Relaxed structures from a DFT study of a Si dangling bond (backed by three Si, a centre of the Pb family) near the interface of Si4O5N2 on Si(001)

They can include metastable forms and reference structures, such as a clean host or a free molecule. Learned potentials proposed many of the starting structures, and made any amorphous part.

A periodic cell (H5N22O54Si154, charge -1), relaxed in HSE06:
235
Lattice="11.5491 0 0 0 11.5491 0 -0.5436 -0.5228 28.8671" pbc="T T T"
O 10.913 7.276 0.153
O 3.299 11.315 0.343
O 0.39 11.35 0.326
Si 10.298 11.412 0.525
Si 9.301 3.826 0.567
O 5.148 6.028 0.611
Si 4.941 11.246 0.632
Si 2.196 3.564 0.664
Si 4.573 7.537 0.675
Si 5.177 3.288 0.828
Si 9.474 7.441 0.996
Si 2.274 7.58 1.041
Si 1.843 11.349 1.137
Si 9.567 1.784 1.83
O 5.557 8.073 1.854
Si 5.466 5.234 2.05
Si 1.801 5.519 2.047
Si 9.559 9.568 1.974
Si 5.481 1.458 2.135
Si 1.845 1.828 2.242
Si 9.384 5.508 2.223
Si 5.535 9.663 2.299
Si 1.817 9.42 2.394
Si 7.582 1.715 3.269
Si 11.36 1.855 3.424
Si 7.396 5.593 3.421
Si 11.403 5.551 3.437
Si 7.62 9.644 3.398
Si 3.653 5.557 3.525
Si 11.34 9.447 3.529
Si 3.701 1.72 3.641
Si 3.69 9.564 3.75
Si 7.499 3.642 4.743
Si 7.502 7.6 4.71
Si 7.586 -0.072 4.825
Si 11.358 7.489 4.822
Si 11.366 11.443 4.792
Si 3.704 3.68 4.928
Si 11.381 3.697 4.87
Si 3.701 7.511 4.885
Si 3.644 11.444 5.063
Si 9.411 7.524 6.143
Si 9.48 -0.112 6.2
Si 1.749 3.678 6.246
Si 5.649 3.666 6.228
Si 9.417 3.692 6.172
Si 1.738 7.527 6.196
Si 5.644 7.551 6.191
Si 5.662 11.42 6.229
Si 1.669 11.43 6.263
Si 9.425 5.622 7.547
Si 1.712 9.469 7.543
Si 9.45 9.471 7.515
Si 1.727 1.775 7.621
Si 5.631 1.759 7.603
Si 9.459 1.786 7.58
Si 1.749 5.623 7.587
Si 5.651 5.624 7.56
Si 5.622 9.475 7.559
Si 3.683 1.746 8.929
Si 3.701 5.629 8.925
Si 11.36 5.628 8.935
Si 3.652 9.49 8.878
Si 7.545 9.482 8.914
Si 11.362 9.48 8.912
Si 7.542 1.751 8.952
Si 11.369 1.773 8.968
Si 7.539 5.629 8.95
Si -0.167 -0.168 10.322
Si 3.662 -0.175 10.293
Si 7.531 -0.171 10.325
Si -0.167 3.691 10.301
Si 3.688 3.672 10.266
Si 7.527 3.682 10.272
Si -0.166 7.583 10.282
Si 3.663 7.592 10.264
Si 7.541 7.577 10.286
Si 1.777 3.649 11.646
Si 9.439 3.644 11.613
Si 5.607 3.679 11.625
Si 9.471 7.613 11.638
Si 5.59 7.658 11.611
Si 1.769 -0.176 11.702
Si 5.574 -0.171 11.663
Si 9.46 -0.16 11.687
Si 1.753 7.56 11.671
Si 9.491 5.613 12.837
Si 5.537 5.688 12.841
Si 5.569 1.753 13.006
Si 9.452 1.763 13.046
Si 1.76 5.58 12.97
Si 1.753 1.751 13.077
Si 1.808 9.459 13.103
Si 5.614 9.516 13.117
Si 9.467 9.498 13.093
Si 7.52 5.769 14.028
Si -0.213 5.428 14.256
Si 3.702 5.65 14.315
Si -0.187 1.686 14.445
Si 7.487 1.716 14.368
Si 3.693 1.78 14.441
Si -0.141 9.446 14.44
Si 3.722 9.468 14.548
Si 7.56 9.627 14.514
Si 7.337 3.854 15.273
Si -0.113 7.361 15.525
Si 7.534 7.538 15.574
Si 3.611 3.769 15.742
Si -0.252 3.588 15.83
Si -0.088 -0.205 15.867
Si 3.682 -0.099 15.856
Si 3.734 7.46 15.86
Si 7.629 -0.013 16.057
Si 9.075 3.852 16.739
Si 5.622 4.436 16.778
Si 9.491 7.071 16.761
Si 1.694 6.842 16.92
Si 5.782 6.788 16.931
Si 1.774 0.517 17.012
Si 1.707 4.33 17.05
Si 5.561 -0.035 17.297
N 9.291 5.42 17.41
Si 9.714 -0.033 17.471
O 8.294 2.755 17.76
O 1.389 7.798 18.226
O 5.361 10.122 18.209
O 6.041 3.949 18.326
N 5.644 1.348 18.419
N 9.75 7.632 18.4
O 9.47 10.232 18.439
O 6.294 6.973 18.488
O 10.221 1.114 18.562
Si 6.894 2.594 18.589
O 1.964 3.744 18.564
Si 9.691 6.012 18.941
Si 1.834 -0.017 19.266
Si 9.386 8.944 19.404
O 11.116 5.456 19.469
Si 4.411 9.956 19.54
N 3.546 -0.095 19.604
O 3.412 8.674 19.562
Si 1.803 8.387 19.662
Si 4.519 1.327 19.768
Si 7.137 7.075 19.868
N 1.026 1.508 19.98
Si 1.901 3.046 20.027
N 7.799 8.676 20.008
N 1.181 10.005 20.005
Si 10.864 1.322 20.054
O 7.397 2.317 20.095
N 8.478 5.936 20.124
N 3.468 2.531 20.564
O 1.343 7.124 20.678
O 10.377 9.032 20.738
O 7.548 -0.297 20.828
Si 0.443 5.721 20.811
O 5.402 9.713 20.799
O 10.609 -0.009 20.929
O 10.126 2.487 20.92
H 6.14 6.854 20.919
O 1.317 4.315 20.978
Si 7.001 9.748 21.059
Si -0.084 10.194 21.147
Si 7.027 1.193 21.221
N 5.351 1.167 21.323
Si 9.008 5.654 21.725
N 10.74 5.888 22.029
H 2.89 0.517 22.081
Si 3.863 1.609 22.05
O 8.626 4.166 22.227
Si 9.226 2.672 22.27
O 7.954 1.674 22.456
O 8.083 6.687 22.567
O 7.292 9.262 22.595
O 0.561 10.346 22.648
Si 7.211 7.815 23.309
O 5.625 7.424 23.374
O 3.946 2.038 23.63
O 10.125 2.442 23.587
H 1.286 4.789 23.698
Si 10.946 6.17 23.713
O 10.783 7.75 24.084
Si 1.003 10.88 24.134
H 7.069 4.387 24.34
N 0.842 5.462 24.307
O 3.222 8.081 24.348
O 2.499 -0.058 24.367
O 9.638 5.544 24.46
O 0.029 0.532 24.59
Si 4.703 7.51 24.696
Si 3.578 1.043 24.898
Si 10.479 1.651 24.941
N 7.812 7.754 24.918
N 0.876 9.482 25.12
N 7.107 4.956 25.172
Si 8.374 6.099 25.308
O 4.9 0.262 25.42
O 4.605 6.029 25.386
Si 10.905 8.754 25.353
Si 2.187 8.492 25.546
O 9.78 9.901 25.473
O 9.216 0.909 25.633
N 5.365 8.62 25.833
O 11.025 2.75 25.984
Si 1.336 5.541 25.956
Si 7.046 8.833 26.038
N 7.262 10.555 26.04
O 3.044 1.959 26.122
Si 5.737 5.147 26.174
O 1.802 7.066 26.216
Si 8.893 11.009 26.271
O 2.467 4.466 26.388
Si 5.911 -0.084 26.655
O 10.898 7.907 26.725
O 2.945 9.36 26.666
N 5.095 3.68 26.803
N 8.867 6.171 26.933
Si 3.4 3.291 27.008
N -0.009 5.242 26.996
Si 4.44 9.097 27.184
O 6.457 1.296 27.305
Si -0.405 3.602 27.343
O 6.3 6.028 27.428
Si 10.457 6.505 27.417
O 7.443 8.381 27.552
Si 6.062 2.75 27.936
Si 7.63 6.8 27.942
N 5.082 10.537 27.886
O 9.211 11.004 27.865
O 0.7 2.845 28.232
O 4.367 7.896 28.245
O 9.86 3.574 28.29
O 7.415 3.418 28.509
H 1.214 7.281 28.549
N 3.179 2.993 28.724

A periodic cell (H5N22O54Si154, charge +1), relaxed in HSE06:
235
Lattice="11.5491 0 0 0 11.5491 0 -0.5436 -0.5228 28.8671" pbc="T T T"
O 10.916 7.281 0.161
O 0.393 11.35 0.328
O 3.301 11.317 0.344
Si 10.302 11.416 0.519
Si 9.3 3.829 0.572
O 5.151 6.029 0.613
Si 4.941 11.247 0.632
Si 2.197 3.561 0.664
Si 4.573 7.537 0.677
Si 5.183 3.289 0.831
Si 9.476 7.442 1
Si 2.273 7.583 1.039
Si 1.845 11.349 1.137
Si 9.565 1.786 1.828
O 5.55 8.072 1.864
Si 1.798 5.522 2.043
Si 9.556 9.572 1.97
Si 5.48 1.459 2.137
Si 5.467 5.236 2.05
Si 1.843 1.829 2.243
Si 9.382 5.511 2.228
Si 5.532 9.664 2.3
Si 1.817 9.421 2.395
Si 7.581 1.72 3.266
Si 11.356 1.861 3.421
Si 7.393 5.6 3.421
Si 11.402 5.557 3.436
Si 7.619 9.65 3.395
Si 3.65 5.562 3.521
Si 11.336 9.452 3.527
Si 3.7 1.725 3.64
Si 3.688 9.567 3.752
Si 7.496 3.647 4.738
Si 7.499 7.608 4.706
Si 7.582 -0.066 4.82
Si 11.353 7.495 4.821
Si 11.362 11.449 4.787
Si 3.701 3.687 4.925
Si 11.376 3.704 4.869
Si 3.699 7.514 4.885
Si 3.641 11.45 5.061
Si 9.403 7.532 6.142
Si 9.475 -0.103 6.194
Si 1.745 3.686 6.241
Si 5.646 3.673 6.221
Si 9.409 3.702 6.168
Si 1.734 7.534 6.192
Si 5.644 7.556 6.19
Si 5.66 11.428 6.223
Si 1.664 -0.112 6.257
Si 9.412 5.631 7.546
Si 1.706 9.477 7.535
Si 9.44 9.482 7.508
Si 1.721 1.784 7.614
Si 5.627 1.768 7.595
Si 9.451 1.796 7.573
Si 1.743 5.63 7.582
Si 5.651 5.627 7.558
Si 5.619 9.484 7.552
Si 3.678 1.758 8.917
Si 7.535 1.762 8.946
Si 3.699 5.638 8.916
Si 11.349 5.636 8.925
Si 3.648 9.501 8.865
Si 7.538 9.496 8.911
Si 11.354 9.49 8.899
Si 11.361 1.785 8.957
Si 7.531 5.632 8.964
Si 3.659 7.605 10.249
Si -0.18 -0.156 10.305
Si 3.661 -0.163 10.276
Si 7.522 -0.154 10.322
Si -0.18 3.701 10.291
Si 3.686 3.681 10.256
Si 7.521 3.677 10.287
Si -0.18 7.595 10.267
Si 7.528 7.594 10.285
Si 9.441 3.646 11.624
Si 1.769 3.679 11.622
Si 5.589 3.687 11.635
Si 1.744 7.563 11.642
Si 9.464 7.611 11.628
Si 5.575 7.671 11.609
Si 1.762 -0.164 11.669
Si 5.561 -0.154 11.661
Si 9.455 -0.15 11.681
Si 9.48 5.62 12.841
Si 5.538 5.704 12.838
Si 1.745 1.765 13.032
Si 5.564 1.756 13.025
Si 1.756 5.601 12.958
Si 9.442 1.757 13.065
Si 1.798 9.474 13.062
Si 5.612 9.538 13.116
Si 9.433 9.502 13.072
Si 7.513 5.785 14.034
Si -0.212 5.451 14.242
Si 3.698 5.696 14.294
Si -0.158 1.747 14.431
Si 7.479 1.734 14.39
Si 3.646 1.859 14.422
Si -0.152 9.406 14.374
Si 3.689 9.455 14.518
Si 7.549 9.628 14.521
Si 7.327 3.873 15.28
Si -0.131 7.367 15.533
Si 7.527 7.548 15.586
Si 3.615 3.843 15.737
Si -0.22 -0.227 15.798
Si 3.734 -0.063 15.819
Si -0.27 3.636 15.834
Si 3.741 7.476 15.875
Si 7.608 -0.008 16.054
Si 9.057 3.869 16.748
Si 5.627 4.455 16.797
Si 9.477 7.083 16.777
Si 1.688 6.887 16.921
Si 1.734 -0.137 16.992
Si 5.789 6.804 16.955
Si 1.705 4.375 17.051
Si 5.578 -0.03 17.331
N 9.287 5.432 17.414
Si 9.651 -0.037 17.488
O 8.293 2.761 17.765
O 1.39 7.868 18.215
O 5.356 10.117 18.206
O 6.033 3.95 18.338
N 5.643 1.353 18.43
N 9.759 7.638 18.409
O 10.227 1.115 18.531
O 1.991 3.637 18.499
O 6.292 6.981 18.507
O 9.463 10.229 18.453
Si 6.899 2.603 18.605
Si 9.694 6.014 18.951
Si 1.85 -0.058 19.395
Si 9.379 8.936 19.423
O 11.128 5.456 19.454
N 3.56 -0.099 19.589
O 3.42 8.673 19.564
Si 4.433 9.941 19.555
Si 1.817 8.367 19.687
Si 4.541 1.328 19.796
N 1.046 1.472 19.896
Si 7.138 7.065 19.894
Si 10.861 1.311 20.031
Si 1.929 3.034 20.006
N 7.796 8.67 20.02
O 7.406 2.308 20.099
N 8.485 5.931 20.129
N 1.193 9.989 20.051
N 3.474 2.515 20.568
O 1.363 7.096 20.662
O 10.381 9.025 20.747
O 7.555 -0.304 20.823
Si 0.439 5.703 20.812
O 5.412 9.718 20.812
O 10.62 -0.016 20.9
O 10.163 2.482 20.905
O 1.323 4.292 20.925
H 6.134 6.837 20.934
Si 7.014 9.743 21.085
Si 7.049 1.186 21.236
Si -0.098 10.184 21.188
N 5.366 1.165 21.335
Si 9.016 5.651 21.739
N 10.755 5.879 22.028
H 2.907 0.51 22.076
Si 3.88 1.606 22.079
O 8.645 4.153 22.209
Si 9.261 2.668 22.272
O 7.994 1.662 22.451
O 8.085 6.695 22.552
O 7.306 9.262 22.61
O 0.553 10.365 22.664
Si 7.218 7.809 23.328
O 5.632 7.428 23.373
O 3.953 2.035 23.643
O 10.169 2.436 23.573
Si 10.957 6.168 23.725
H 1.212 4.692 23.758
O 10.801 7.749 24.08
Si 1.011 10.884 24.166
H 7.07 4.374 24.349
N 0.851 5.457 24.311
O 3.229 8.083 24.346
O 2.511 -0.057 24.361
O 9.631 5.544 24.439
O 0.046 0.542 24.612
Si 4.708 7.507 24.701
Si 3.585 1.036 24.921
N 7.824 7.747 24.925
Si 10.487 1.657 24.952
N 0.883 9.48 25.125
N 7.11 4.951 25.175
Si 8.38 6.088 25.319
O 4.911 0.259 25.424
O 4.609 6.024 25.381
Si 10.91 8.752 25.357
Si 2.198 8.49 25.549
O 9.788 9.904 25.461
O 9.214 0.909 25.613
N 5.374 8.615 25.836
O 11.013 2.766 25.987
Si 1.343 5.539 25.967
Si 7.054 8.829 26.046
N 7.27 10.55 26.041
O 3.043 1.955 26.132
Si 5.738 5.143 26.177
O 1.804 7.066 26.212
Si 8.899 11.01 26.265
O 2.472 4.461 26.389
Si 5.923 -0.087 26.663
O 10.896 7.903 26.724
O 2.955 9.361 26.665
N 5.098 3.675 26.805
N 8.875 6.159 26.938
Si 3.404 3.29 27.017
N -0.001 5.242 27.009
Si 4.449 9.095 27.188
O 6.468 1.295 27.308
Si -0.401 3.605 27.355
O 6.303 6.027 27.427
Si 10.463 6.503 27.427
O 7.456 8.375 27.557
Si 6.069 2.748 27.938
Si 7.634 6.792 27.946
N 5.089 10.535 27.891
O 9.224 11.013 27.856
O 0.708 2.836 28.227
O 4.373 7.896 28.25
O 9.872 3.58 28.309
O 7.421 3.423 28.506
H 1.212 7.289 28.548
N 3.184 2.994 28.731

A periodic cell (H11N44O108Si308, charge +1), relaxed in HSE06:
471
Lattice="11.5491 11.5491 0 -11.5491 11.5491 0 -0.5436 -0.5228 28.8671" pbc="T T T"
O -0.635 7.28 0.161
O -0.635 18.83 0.162
O -8.249 11.317 0.349
O -11.158 11.351 0.333
O 0.391 11.352 0.334
O 3.301 11.317 0.351
Si -1.25 11.415 0.525
Si 10.299 11.418 0.523
Si -2.249 3.829 0.575
O 5.151 6.03 0.618
Si -6.607 11.246 0.635
Si 4.942 11.247 0.637
Si -2.249 15.378 0.575
O 5.152 17.578 0.617
Si 2.195 3.562 0.665
Si -6.974 7.537 0.68
Si 4.574 7.538 0.681
Si 2.196 15.112 0.667
Si -6.368 14.838 0.833
Si 5.181 14.838 0.834
Si -2.075 7.443 1
Si 2.275 7.584 1.043
Si -2.075 18.993 1.002
Si 2.275 19.132 1.043
Si -9.705 11.35 1.142
Si 1.844 11.35 1.143
Si -1.984 13.335 1.832
Si 9.564 13.336 1.832
O -5.993 8.073 1.863
O 5.555 8.073 1.866
Si 1.796 5.522 2.045
Si -1.993 9.571 1.974
Si 9.555 9.572 1.973
Si 1.796 17.071 2.046
Si -6.067 13.008 2.139
Si 5.482 13.009 2.141
Si -6.082 16.784 2.055
Si 5.467 16.785 2.055
Si -2.168 5.513 2.228
Si -9.707 13.379 2.245
Si 1.843 13.379 2.247
Si -2.169 17.061 2.229
Si -6.015 9.664 2.303
Si 5.533 9.664 2.304
Si 1.816 9.421 2.399
Si 1.817 20.97 2.399
Si -3.968 13.269 3.27
Si 7.581 13.269 3.271
Si -0.191 1.86 3.424
Si -4.155 5.6 3.425
Si -0.149 5.557 3.438
Si -3.931 9.649 3.399
Si 7.618 9.649 3.399
Si -0.191 13.408 3.425
Si -4.155 17.149 3.425
Si -0.149 17.105 3.438
Si 3.648 5.56 3.523
Si -0.212 9.452 3.53
Si 3.649 17.109 3.523
Si -0.212 21.001 3.528
Si -7.848 13.273 3.641
Si 3.7 13.273 3.643
Si -7.86 9.565 3.754
Si 3.688 9.566 3.755
Si -4.05 7.606 4.711
Si 7.499 7.606 4.711
Si -4.052 15.195 4.742
Si 7.497 15.196 4.742
Si -0.195 7.494 4.823
Si -0.186 11.448 4.792
Si 11.363 11.448 4.79
Si -3.967 11.482 4.824
Si 7.581 11.483 4.824
Si -0.195 19.043 4.822
Si -0.173 3.703 4.87
Si 3.698 7.513 4.886
Si -7.849 15.233 4.926
Si 3.7 15.234 4.928
Si -0.172 15.251 4.871
Si 3.699 19.062 4.886
Si -7.907 11.449 5.061
Si 3.641 11.449 5.063
Si -2.144 7.531 6.143
Si -2.145 19.078 6.143
Si -2.137 3.7 6.17
Si 1.746 3.684 6.242
Si 1.734 7.533 6.194
Si -5.906 7.553 6.192
Si 5.642 7.556 6.19
Si -5.89 11.426 6.225
Si -2.074 11.444 6.197
Si 5.659 11.427 6.227
Si 9.476 11.444 6.195
Si -5.903 15.221 6.221
Si -2.137 15.247 6.169
Si 1.746 15.232 6.244
Si 5.646 15.221 6.223
Si 1.734 19.081 6.192
Si -9.883 11.435 6.257
Si 1.666 11.436 6.261
Si -2.133 5.63 7.547
Si -2.106 9.479 7.513
Si 1.708 9.476 7.539
Si 9.443 9.479 7.509
Si -2.132 17.176 7.546
Si 1.709 21.024 7.536
Si 1.722 1.781 7.614
Si -5.899 5.625 7.56
Si 1.744 5.628 7.583
Si -5.929 9.482 7.553
Si 5.618 9.483 7.555
Si -5.922 13.316 7.595
Si -2.096 13.341 7.576
Si 1.722 13.33 7.618
Si 5.625 13.316 7.598
Si 9.451 13.341 7.573
Si -5.9 17.176 7.556
Si 1.745 17.178 7.583
Si -0.197 5.637 8.926
Si 3.699 5.637 8.916
Si -7.899 9.497 8.866
Si -4.011 9.492 8.912
Si -0.193 9.49 8.903
Si 3.649 9.499 8.87
Si 7.54 9.493 8.91
Si -7.87 13.304 8.917
Si -4.014 13.308 8.946
Si 3.678 13.303 8.923
Si 7.535 13.309 8.945
Si -0.196 17.18 8.926
Si 3.699 17.182 8.918
Si -0.193 21.036 8.898
Si -0.188 1.782 8.956
Si -4.015 5.632 8.959
Si -0.187 13.33 8.961
Si -4.018 17.178 8.954
Si -0.18 -0.16 10.303
Si -4.024 3.679 10.281
Si -0.178 3.699 10.289
Si -7.889 7.601 10.25
Si -4.02 7.589 10.286
Si -0.177 7.593 10.27
Si 3.659 7.601 10.252
Si 7.53 7.586 10.278
Si -7.886 11.383 10.275
Si -4.023 11.391 10.322
Si -0.175 11.39 10.312
Si 3.659 11.383 10.284
Si 7.521 11.392 10.32
Si -7.861 15.228 10.255
Si -4.029 15.229 10.279
Si -0.175 15.248 10.295
Si 3.685 15.228 10.261
Si -0.177 19.14 10.267
Si -2.104 3.645 11.622
Si 1.771 3.677 11.62
Si -2.087 7.613 11.627
Si 1.745 7.57 11.647
Si -5.975 7.667 11.612
Si 5.582 7.669 11.603
Si -5.956 15.236 11.63
Si -2.112 15.195 11.614
Si 1.771 15.211 11.633
Si 5.599 15.235 11.626
Si 1.745 19.104 11.642
Si -2.086 19.155 11.622
Si -9.787 11.381 11.666
Si -5.985 11.393 11.659
Si -2.092 11.397 11.683
Si 1.763 11.383 11.685
Si 5.564 11.393 11.661
Si 9.455 11.396 11.678
Si -2.066 5.62 12.836
Si -6.011 5.698 12.838
Si 5.542 5.703 12.835
Si -2.066 17.165 12.835
Si 1.747 1.761 13.027
Si 1.758 5.599 12.953
Si -5.98 13.305 13.02
Si 5.563 13.312 13.014
Si 1.757 17.141 12.959
Si -2.106 1.754 13.062
Si -9.75 9.469 13.058
Si -5.931 9.538 13.116
Si -2.102 9.499 13.074
Si 1.8 9.468 13.077
Si 5.611 9.528 13.109
Si 9.433 9.497 13.066
Si -2.103 13.314 13.053
Si 1.747 13.309 13.056
Si -4.033 5.782 14.027
Si -4.032 17.329 14.028
Si -0.209 5.452 14.237
Si -0.212 16.989 14.241
Si 3.7 5.694 14.289
Si 3.698 17.227 14.298
Si -0.156 1.741 14.426
Si -0.153 9.427 14.397
Si -4.064 13.281 14.38
Si -0.182 13.264 14.437
Si 7.478 13.282 14.38
Si -7.899 13.407 14.411
Si 3.673 13.369 14.433
Si -0.152 20.946 14.364
Si -7.858 9.45 14.515
Si 3.709 9.466 14.523
Si -3.993 9.63 14.516
Si 7.549 9.626 14.514
Si -4.226 3.871 15.273
Si -4.218 15.418 15.276
Si -0.125 7.369 15.525
Si -0.126 18.909 15.527
Si -4.018 7.546 15.577
Si 7.531 7.545 15.579
Si 3.612 3.839 15.728
Si 3.605 15.367 15.739
Si -0.272 3.633 15.825
Si -11.769 11.312 15.791
Si -0.187 11.321 15.805
Si -7.812 11.488 15.811
Si 3.727 11.457 15.812
Si -0.267 15.17 15.829
Si -7.807 7.468 15.869
Si 3.744 7.477 15.865
Si 7.604 11.541 16.05
Si -3.928 11.542 16.052
Si -2.494 3.868 16.74
Si -2.483 15.415 16.743
Si -2.065 7.082 16.767
Si -5.923 16.001 16.785
Si 5.617 15.999 16.788
Si -2.068 18.63 16.771
Si -5.758 6.799 16.943
Si 5.787 6.801 16.943
Si 1.693 6.885 16.913
Si 1.691 18.428 16.918
Si 1.701 4.375 17.039
Si -9.812 11.411 16.981
Si 1.742 11.745 17.019
H 1.721 13.245 17.009
Si 1.698 15.922 17.061
Si -5.964 11.52 17.319
Si 5.564 11.517 17.314
N -2.26 5.43 17.409
N -2.26 16.98 17.412
Si -1.87 11.514 17.475
Si 9.647 11.511 17.476
O -3.259 2.755 17.753
O -3.256 14.312 17.763
O 1.39 7.833 18.223
O -6.195 10.119 18.197
O 5.356 10.121 18.207
O 1.391 19.42 18.208
O -5.519 15.498 18.329
O 6.039 15.502 18.329
N -1.793 7.638 18.401
O -2.085 10.233 18.445
O 9.464 10.23 18.446
N -5.905 12.9 18.424
N 5.638 12.902 18.422
N -1.789 19.186 18.405
O -1.319 1.111 18.522
O 1.99 3.64 18.491
O -5.254 6.982 18.497
O 6.295 6.976 18.497
O -1.312 12.664 18.534
O 1.978 15.263 18.544
Si 6.894 14.148 18.593
Si -4.65 14.154 18.598
Si -1.855 6.016 18.944
Si -1.855 17.563 18.948
Si -2.165 8.942 19.413
Si -9.7 11.494 19.385
Si 1.844 11.502 19.356
Si -2.172 20.486 19.416
O -0.423 5.458 19.453
Si -7.117 9.943 19.547
O -0.423 17.006 19.46
O -8.131 8.676 19.561
O 3.42 8.673 19.559
Si 4.425 9.949 19.552
N -7.991 11.452 19.583
N 3.558 11.453 19.607
Si 1.815 8.375 19.679
Si 1.815 19.919 19.679
Si -7.009 12.877 19.788
Si 4.535 12.878 19.79
N 1.046 1.475 19.886
Si -4.408 7.071 19.882
N 1.043 13.04 19.942
Si -4.412 18.615 19.884
Si -0.688 1.313 20.02
Si 1.927 3.039 19.997
N -3.75 8.674 20.012
N 7.796 8.67 20.015
N -10.358 9.992 20.044
N 1.192 9.99 20.041
Si -0.682 12.866 20.038
Si 1.919 14.591 20.025
N -3.063 5.935 20.124
O -4.154 13.864 20.098
O 7.411 13.856 20.087
N -3.065 17.482 20.126
N -8.077 14.066 20.561
N 3.477 14.074 20.57
O 1.361 7.102 20.668
O -1.168 9.027 20.741
O 1.358 18.653 20.661
O -1.171 20.579 20.742
Si 0.442 5.712 20.807
O -6.137 9.719 20.803
O 5.409 9.713 20.808
O 7.555 11.245 20.818
O -3.997 11.25 20.825
Si 0.439 17.255 20.817
O -1.382 2.485 20.897
O 1.324 4.296 20.92
H -5.411 6.846 20.925
H 6.134 6.84 20.927
O -0.933 11.533 20.902
O 10.623 11.538 20.898
O -1.406 14.03 20.907
O 1.319 15.85 20.962
Si -4.533 9.745 21.076
Si 7.01 9.744 21.076
Si -0.092 10.188 21.174
Si -4.507 12.739 21.233
Si 7.047 12.737 21.225
Si -0.099 21.736 21.179
N -6.19 12.712 21.331
N 5.368 12.722 21.332
Si -2.532 5.653 21.731
Si -2.536 17.204 21.735
N -0.794 5.88 22.026
N -0.8 17.437 22.029
H -8.653 12.064 22.071
H 2.91 12.064 22.083
Si -7.675 13.157 22.07
Si 3.881 13.161 22.073
O -2.901 4.154 22.204
O -2.909 15.708 22.215
Si -2.287 2.668 22.261
Si -2.299 14.22 22.271
O 7.998 13.21 22.44
O -3.572 13.22 22.454
O -3.465 6.69 22.553
O -4.246 9.26 22.603
O 7.305 9.264 22.604
O -3.467 18.244 22.555
O -10.999 10.364 22.66
O 0.55 10.363 22.662
Si -4.333 7.809 23.321
Si 7.216 7.814 23.323
O -5.919 7.428 23.372
O 5.63 7.431 23.375
O -1.381 2.435 23.567
O -7.6 13.584 23.637
O 3.957 13.588 23.643
O -1.395 13.985 23.578
H 1.229 4.711 23.746
Si -0.594 6.168 23.721
H 1.238 16.276 23.737
Si -0.596 17.72 23.724
O -0.752 7.748 24.083
O -0.755 19.301 24.084
Si -10.54 10.884 24.16
Si 1.008 10.886 24.157
N 0.849 5.457 24.311
O -8.322 8.083 24.346
O 3.227 8.085 24.348
N 0.847 17.009 24.311
H -4.476 4.371 24.351
O -1.917 5.543 24.441
O -9.04 11.492 24.359
O 2.508 11.495 24.364
H -4.474 15.923 24.352
O -1.917 17.095 24.446
O 0.044 0.541 24.61
O 0.042 12.091 24.611
Si -6.842 7.508 24.7
Si 4.706 7.511 24.702
Si -1.064 1.657 24.946
N -3.729 7.748 24.922
Si -7.966 12.587 24.916
Si 3.584 12.589 24.916
N -3.729 19.3 24.924
Si -1.066 13.205 24.951
N 0.881 9.482 25.124
N 0.882 21.03 25.123
N -4.439 4.951 25.175
N -4.44 16.503 25.177
Si -3.17 6.09 25.315
Si -3.172 17.642 25.318
O -6.939 6.025 25.382
O 4.609 6.027 25.384
Si -0.64 8.753 25.357
O -6.642 11.809 25.423
O 4.907 11.809 25.427
Si -0.641 20.303 25.36
Si -9.354 8.491 25.549
O -1.764 9.902 25.467
O 9.787 9.907 25.468
Si 2.194 8.493 25.55
O -2.336 12.457 25.62
O 9.213 12.46 25.612
N -6.178 8.616 25.836
N 5.371 8.618 25.839
O -0.538 2.765 25.985
Si 1.341 5.54 25.965
Si -4.497 8.83 26.044
Si 7.051 8.832 26.047
N -4.282 10.552 26.042
N 7.268 10.554 26.044
O -0.539 14.313 25.989
Si 1.34 17.089 25.965
O -8.506 13.507 26.128
O 3.043 13.508 26.131
Si -5.811 5.144 26.177
O 1.803 7.066 26.213
Si -5.811 16.695 26.178
O 1.803 18.616 26.215
Si -2.651 11.009 26.269
Si 8.897 11.013 26.268
O 2.471 4.463 26.389
O 2.471 16.014 26.391
O -0.651 7.905 26.726
O -8.597 9.362 26.666
O 2.951 9.361 26.669
Si -5.63 11.463 26.663
Si 5.919 11.464 26.665
O -0.651 19.456 26.728
N -6.452 15.227 26.806
N 5.097 15.227 26.807
N -2.675 6.163 26.936
N -2.676 17.715 26.938
N -0.003 5.243 27.006
Si -8.146 14.841 27.016
Si 3.402 14.841 27.017
N -0.004 16.793 27.007
Si -7.103 9.094 27.189
Si 4.446 9.096 27.191
O -5.087 12.845 27.309
O 6.464 12.846 27.312
Si -0.403 3.605 27.353
O -5.246 6.028 27.427
Si -1.087 6.505 27.425
Si -0.403 15.155 27.355
O -5.246 17.578 27.429
Si -1.088 18.055 27.427
O -4.095 8.377 27.555
O 7.453 8.379 27.558
Si -3.914 6.795 27.945
N -6.463 10.535 27.891
N 5.087 10.536 27.893
O -2.329 11.01 27.862
O 9.223 11.019 27.859
Si -5.482 14.299 27.94
Si 6.067 14.299 27.942
Si -3.915 18.346 27.947
O 0.707 2.837 28.226
O 0.706 14.389 28.229
O -1.679 3.579 28.309
O -7.179 7.895 28.25
O 4.372 7.896 28.253
O -1.679 15.132 28.311
O -4.13 3.423 28.51
O -4.129 14.97 28.509
H 1.215 7.29 28.552
H 1.215 18.84 28.552
N -8.367 14.543 28.731
N 3.182 14.544 28.733
